Relaxed surfaces of TmAlFe2 (P63/mmc)

Miller indices refer to the conventional cell with roughly a = 5.2 Å, c = 16.3 Å. A slab's termination, or an adsorbate's site, needn't be the most stable one. Unless it was free, the lattice is the bulk crystal's, which may come from another functional.

A (0001) slab (12 Al, 24 Fe and 12 Tm atoms), relaxed in r2SCAN:
48
Lattice="5.1645 0 0 0 8.9451 0 0 0 31.8437" pbc="T T F"
Al 0 0.021 7.77
Tm 0 3.063 8.326
Tm 2.582 7.331 8.297
Fe 1.319 0.752 9.713
Fe 3.846 0.752 9.713
Fe 2.582 2.977 9.75
Fe 0 7.41 9.718
Fe 1.281 5.204 9.78
Fe 3.884 5.204 9.78
Tm 0 2.993 11.746
Tm 2.582 7.449 11.736
Al 0 0.001 11.767
Al 2.582 1.474 11.795
Al 2.582 4.471 11.824
Al 0 5.988 11.812
Fe 1.305 0.751 13.839
Fe 3.86 0.751 13.839
Fe 2.582 2.953 13.835
Fe 1.27 5.235 13.842
Fe 3.895 5.235 13.842
Fe 0 7.443 13.847
Tm 0 2.986 15.267
Tm 2.582 7.451 15.259
Al 0 0.002 15.926
Al 2.582 4.471 15.918
Tm 2.582 1.487 16.577
Tm 0 5.967 16.586
Fe 0 1.52 18.008
Fe 1.278 3.721 18.005
Fe 3.887 3.721 18.005
Fe 2.582 5.975 17.997
Fe 1.313 8.183 18.001
Fe 3.852 8.183 18.001
Al 0 0.002 20.019
Al 0 2.999 20.049
Al 2.582 7.43 20.031
Tm 2.582 1.48 20.098
Al 2.582 4.471 20.076
Tm 0 5.969 20.11
Fe 0 1.496 22.094
Fe 1.264 3.721 22.131
Fe 3.901 3.721 22.131
Fe 2.582 6.008 22.125
Fe 1.301 8.214 22.064
Fe 3.863 8.214 22.064
Tm 2.582 1.409 23.518
Tm 0 6.086 23.547
Al 2.582 4.452 24.074

A (0001) slab (6 Al, 12 Fe and 6 Tm atoms, net moment 0.9 μB), relaxed in r2SCAN with the first 9 atoms held:
24
Lattice="5.1645 0 0 -2.5822 4.4726 0 0 0 31.1826" pbc="T T F"
Fe 1.312 0.757 13.84
Fe 3.853 0.757 13.84
Fe 2.582 2.958 13.84
Tm 0 2.982 15.261
Al 0 0 15.922
Tm 2.582 1.491 16.583
Fe 0 1.514 18.004
Fe -1.271 3.715 18.004
Fe 1.271 3.715 18.004
Al 0 0 7.802
Tm 0 2.982 8.251
Fe 1.309 0.756 9.747
Fe 3.855 0.756 9.747
Fe 2.582 2.961 9.747
Tm 0 2.982 11.7
Al 0 0 11.79
Al 2.582 1.491 11.8
Al 0 0 20.049
Al 0 2.982 20.042
Tm 2.582 1.491 20.106
Fe 0 1.506 22.114
Fe -1.278 3.72 22.114
Fe 1.278 3.72 22.114
Tm 2.582 1.491 23.507

A (10-10) slab (18 Al, 36 Fe and 18 Tm atoms), relaxed in r2SCAN:
72
Lattice="5.1645 0 0 0 16.5437 0 0 0 27.2739" pbc="T T F"
Tm 0 8.833 7.61
Tm 0 15.983 7.61
Al 0 4.136 7.692
Fe 2.582 10.427 7.81
Tm 0 12.408 7.759
Fe 2.582 14.388 7.81
Fe 1.246 2.068 8.52
Fe 3.919 2.068 8.52
Fe 1.246 6.204 8.52
Fe 3.919 6.204 8.52
Al 2.582 4.136 9.001
Al 2.582 0.007 9.112
Al 2.582 8.265 9.112
Al 2.582 12.408 9.267
Fe 1.233 10.339 9.84
Fe 3.932 10.339 9.84
Fe 1.233 14.476 9.84
Fe 3.932 14.476 9.84
Tm 0 0.633 10.647
Fe 2.582 2.114 10.641
Tm 0 4.136 10.626
Fe 2.582 6.158 10.641
Tm 0 7.639 10.647
Al 0 12.408 10.688
Al 2.582 4.136 12.146
Tm 2.582 8.944 12.13
Fe 0 10.346 12.129
Fe 0 14.469 12.129
Tm 2.582 15.871 12.13
Tm 2.582 12.408 12.182
Fe 1.318 2.076 12.89
Fe 3.847 2.076 12.89
Fe 1.318 6.196 12.89
Fe 3.847 6.196 12.89
Al 0 0 13.637
Al 0 4.136 13.628
Al 0 8.272 13.637
Al 0 12.408 13.645
Fe 1.318 10.348 14.384
Fe 3.847 10.348 14.384
Fe 1.318 14.468 14.384
Fe 3.847 14.468 14.384
Tm 2.582 0.672 15.144
Fe 0 2.075 15.144
Tm 2.582 4.136 15.091
Fe 0 6.197 15.144
Tm 2.582 7.6 15.144
Al 2.582 12.408 15.128
Al 0 4.136 16.586
Tm 0 8.905 16.627
Fe 2.582 10.385 16.632
Tm 0 12.408 16.648
Fe 2.582 14.43 16.632
Tm 0 15.911 16.627
Fe 1.232 2.068 17.434
Fe 3.932 2.068 17.434
Fe 1.232 6.204 17.434
Fe 3.932 6.204 17.434
Al 2.582 4.136 18.006
Al 2.582 8.279 18.162
Al 2.582 16.537 18.162
Al 2.582 12.408 18.272
Fe 1.246 10.34 18.754
Fe 3.919 10.34 18.754
Fe 1.246 14.476 18.754
Fe 3.919 14.476 18.754
Fe 2.582 2.156 19.463
Tm 0 4.136 19.515
Fe 2.582 6.115 19.463
Al 0 12.408 19.581
Tm 0 0.561 19.663
Tm 0 7.711 19.663

A (10-11) slab (18 Al, 36 Fe and 18 Tm atoms, net moment 2 μB), relaxed in r2SCAN with the first 24 atoms held:
72
Lattice="5.1645 0 0 2.5822 17.1377 0 0 0 27.728" pbc="T T F"
Fe 1.312 3.839 11.968
Fe 3.853 3.839 11.968
Tm 2.582 6.678 11.975
Al 5.164 1.658 12.162
Fe 5.164 8.056 12.323
Tm 5.164 15.052 12.695
Tm 2.582 10.032 12.882
Fe 2.582 16.418 13.088
Al 5.164 5.651 13.242
Fe 5.164 12.021 13.395
Tm 2.582 1.269 13.602
Tm 2.582 13.387 13.789
Fe 5.164 3.246 14.16
Al 5.164 9.643 14.321
Tm 2.582 4.623 14.508
Fe 1.312 7.463 14.516
Fe 3.853 7.463 14.516
Al 5.164 0.88 15.041
Fe 3.853 15.843 15.213
Fe 6.476 15.843 15.213
Al 5.164 13.636 15.401
Fe 3.853 11.429 15.588
Fe 6.476 11.429 15.588
Al 2.582 9.254 15.76
Tm 5.164 7.833 7.617
Al 2.582 2.568 7.798
Fe 1.324 4.812 7.812
Fe 3.84 4.812 7.812
Fe 2.582 9.237 8.165
Tm 2.582 16.483 8.355
Tm 5.164 11.182 8.56
Fe 2.582 0.36 8.937
Al 2.582 6.795 8.856
Fe 2.582 13.13 9.178
Tm 5.164 2.594 9.337
Tm 5.164 14.567 9.421
Fe 2.582 4.344 9.813
Fe 3.919 8.618 10.122
Fe 6.41 8.618 10.122
Al 2.582 10.799 10.057
Tm 5.164 5.832 10.174
Al 2.582 2.029 10.768
Fe 3.88 16.997 10.886
Fe 6.449 16.997 10.886
Al 2.582 14.834 11.061
Fe 3.9 12.615 11.237
Fe 6.429 12.615 11.237
Al 5.164 10.418 11.432
Fe 1.245 2.666 16.347
Fe 3.92 2.666 16.347
Tm 5.164 5.477 16.309
Al 2.582 0.481 16.436
Fe 2.582 6.909 16.699
Tm 2.582 13.843 16.98
Tm 5.164 8.895 17.227
Fe 5.164 15.283 17.412
Al 2.582 4.47 17.628
Fe 2.582 10.859 17.748
Tm 2.582 17.132 17.888
Tm 5.164 12.268 18.178
Fe 2.582 2.07 18.294
Fe 1.237 6.306 18.748
Fe 3.927 6.306 18.748
Al 2.582 8.449 18.778
Tm 5.164 3.398 18.89
Fe 3.849 14.802 19.371
Fe 6.48 14.802 19.371
Al 5.164 16.996 19.402
Fe 3.87 10.32 19.833
Fe 6.459 10.32 19.833
Al 2.582 12.556 19.793
Al 5.164 8.121 20.059

A (10-12) slab (18 Al, 36 Fe and 18 Tm atoms, net moment 1.7 μB), relaxed in r2SCAN with the first 24 atoms held:
72
Lattice="5.1645 0 0 0 18.8072 0 0 0 26.4878" pbc="T T F"
Fe 1.312 4.493 11.629
Fe 3.853 4.493 11.629
Fe 0 9.187 11.584
Tm 0 12.298 11.598
Al 0 6.66 11.939
Al 2.582 16.064 11.939
Tm 2.582 10.426 12.281
Fe 2.582 13.536 12.295
Fe 1.271 18.231 12.25
Fe 3.894 18.231 12.25
Tm 0 2.185 12.91
Al 2.582 5.951 13.251
Tm 0 15.355 13.251
Fe 2.582 3.446 13.565
Fe 1.312 8.107 13.583
Fe 3.853 8.107 13.583
Al 2.582 0.895 13.907
Al 0 10.298 13.907
Fe 1.312 12.49 14.231
Fe 3.853 12.49 14.231
Fe 2.582 17.15 14.249
Tm 0 5.242 14.562
Al 2.582 14.645 14.562
Tm 0 18.411 14.904
Tm 2.582 14.674 7.734
Fe 1.356 6.572 7.869
Fe 3.809 6.572 7.869
Fe 2.582 11.321 7.859
Al 0 17.916 7.928
Al 2.582 8.818 7.966
Tm 0 12.5 8.259
Fe 1.247 1.305 8.443
Fe 3.918 1.305 8.443
Fe 0 15.495 8.499
Tm 2.582 4.236 8.874
Al 0 8.217 9.195
Tm 2.582 17.639 9.421
Fe 0 5.637 9.642
Fe 1.304 10.291 9.687
Fe 3.86 10.291 9.687
Al 0 3.051 9.938
Al 2.582 12.499 10.001
Fe 0 0.421 10.291
Fe 1.281 14.611 10.294
Fe 3.883 14.611 10.294
Tm 2.582 7.34 10.578
Al 0 16.747 10.658
Tm 2.582 1.792 10.984
Fe 2.582 7.07 15.544
Tm 2.582 10.103 15.484
Fe 1.29 2.348 15.607
Fe 3.874 2.348 15.607
Al 2.582 4.516 15.847
Al 0 13.941 15.837
Fe 0 11.429 16.239
Fe 1.327 16.091 16.241
Fe 3.837 16.091 16.241
Tm 0 8.295 16.309
Tm 2.582 18.713 16.784
Tm 2.582 13.025 17.062
Al 0 3.887 17.209
Fe 0 1.35 17.378
Fe 1.364 6.023 17.439
Fe 3.8 6.023 17.439
Al 0 17.59 17.942
Al 2.582 8.219 17.955
Fe 1.313 10.51 18.043
Fe 3.852 10.51 18.043
Fe 0 15.098 18.011
Tm 2.582 2.811 18.233
Al 0 12.679 18.544
Tm 2.582 15.909 18.781

A (11-24) slab (30 Al, 60 Fe and 30 Tm atoms), relaxed in r2SCAN:
120
Lattice="8.9451 0 0 0 19.5034 0 0 0 26.2666" pbc="T T F"
Fe 2.94 3.749 7.859
Fe 6.005 13.501 7.859
Tm 7.436 5.128 8.359
Tm 1.508 14.879 8.359
Al 8.839 0.708 8.63
Al 0.106 10.46 8.63
Al 5.981 0.734 8.677
Al 4.48 5.645 8.707
Al 2.964 10.486 8.677
Al 4.465 15.397 8.707
Tm 2.935 0.88 8.804
Fe 0.759 3.132 8.81
Tm 6.01 10.631 8.804
Fe 8.186 12.884 8.81
Fe 5.172 3.171 8.868
Fe 3.939 8.106 8.858
Fe 8.097 8.074 8.875
Fe 3.772 12.923 8.868
Fe 0.847 17.826 8.875
Fe 5.006 17.857 8.858
Tm 1.535 6.291 9.009
Tm 7.409 16.043 9.009
Fe 7.443 2.482 9.798
Fe 1.502 12.234 9.798
Fe 5.994 7.383 9.859
Fe 2.951 17.134 9.859
Tm 2.949 3.756 10.639
Tm 5.995 13.508 10.639
Fe 0.721 1.797 10.914
Fe 5.239 1.853 10.908
Al 8.921 4.304 10.901
Fe 3.673 6.741 10.931
Fe 8.209 6.729 10.886
Fe 8.224 11.549 10.914
Fe 3.706 11.604 10.908
Al 0.024 14.055 10.901
Fe 0.736 16.481 10.886
Fe 5.271 16.493 10.931
Tm 1.491 9.211 10.98
Al 4.498 9.193 10.965
Al 7.441 9.153 10.998
Al 1.504 18.905 10.998
Al 4.447 18.945 10.965
Tm 7.454 18.963 10.98
Tm 5.961 4.845 11.265
Tm 2.983 14.597 11.265
Fe 2.948 1.156 12.047
Fe 1.499 6.058 12.001
Fe 5.997 10.908 12.047
Fe 7.446 15.81 12.001
Tm 7.46 2.368 12.778
Tm 1.485 12.12 12.778
Fe 0.754 0.478 13.136
Al 4.472 2.914 13.133
Fe 8.191 5.35 13.131
Fe 3.7 5.378 13.106
Al 2.957 7.79 13.133
Tm 5.938 7.79 13.133
Al 8.933 7.79 13.133
Fe 8.191 10.23 13.136
Al 4.472 12.666 13.133
Fe 0.754 15.102 13.131
Fe 5.245 15.129 13.107
Al 0.012 17.542 13.133
Tm 3.007 17.542 13.133
Al 5.988 17.542 13.133
Fe 5.245 0.45 13.16
Fe 3.7 10.202 13.16
Tm 1.485 3.46 13.489
Tm 7.46 13.212 13.489
Fe 5.997 4.672 14.219
Fe 2.948 14.423 14.219
Fe 1.499 9.521 14.266
Fe 7.446 19.273 14.266
Tm 2.983 0.983 15.002
Tm 5.961 10.735 15.002
Tm 1.491 6.369 15.287
Al 4.498 6.386 15.301
Al 7.441 6.427 15.269
Fe 3.673 8.839 15.336
Al 4.447 16.138 15.301
Tm 7.454 16.12 15.287
Al 1.504 16.178 15.269
Fe 5.271 18.59 15.336
Al 0.024 1.524 15.366
Fe 3.706 3.975 15.358
Fe 8.224 4.031 15.353
Fe 8.209 8.85 15.38
Al 8.921 11.276 15.366
Fe 5.239 13.727 15.358
Fe 0.721 13.782 15.353
Fe 0.736 18.602 15.38
Tm 5.995 2.072 15.627
Tm 2.949 11.824 15.628
Fe 5.994 8.197 16.408
Fe 2.951 17.949 16.408
Fe 1.502 3.346 16.468
Fe 7.443 13.098 16.469
Tm 1.535 9.289 17.257
Tm 7.409 19.04 17.257
Fe 3.772 2.657 17.399
Fe 3.939 7.474 17.408
Fe 8.097 7.505 17.392
Fe 5.172 12.409 17.399
Fe 5.006 17.226 17.408
Fe 0.847 17.257 17.392
Fe 8.186 2.696 17.457
Tm 6.01 4.948 17.463
Fe 0.759 12.448 17.457
Tm 2.935 14.7 17.463
Al 4.465 0.183 17.559
Al 0.106 5.12 17.637
Al 2.964 5.094 17.59
Al 4.48 9.934 17.56
Al 5.981 14.845 17.59
Al 8.839 14.872 17.637
Tm 1.508 0.701 17.907
Tm 7.436 10.452 17.907
Fe 6.005 2.079 18.408
Fe 2.94 11.831 18.408
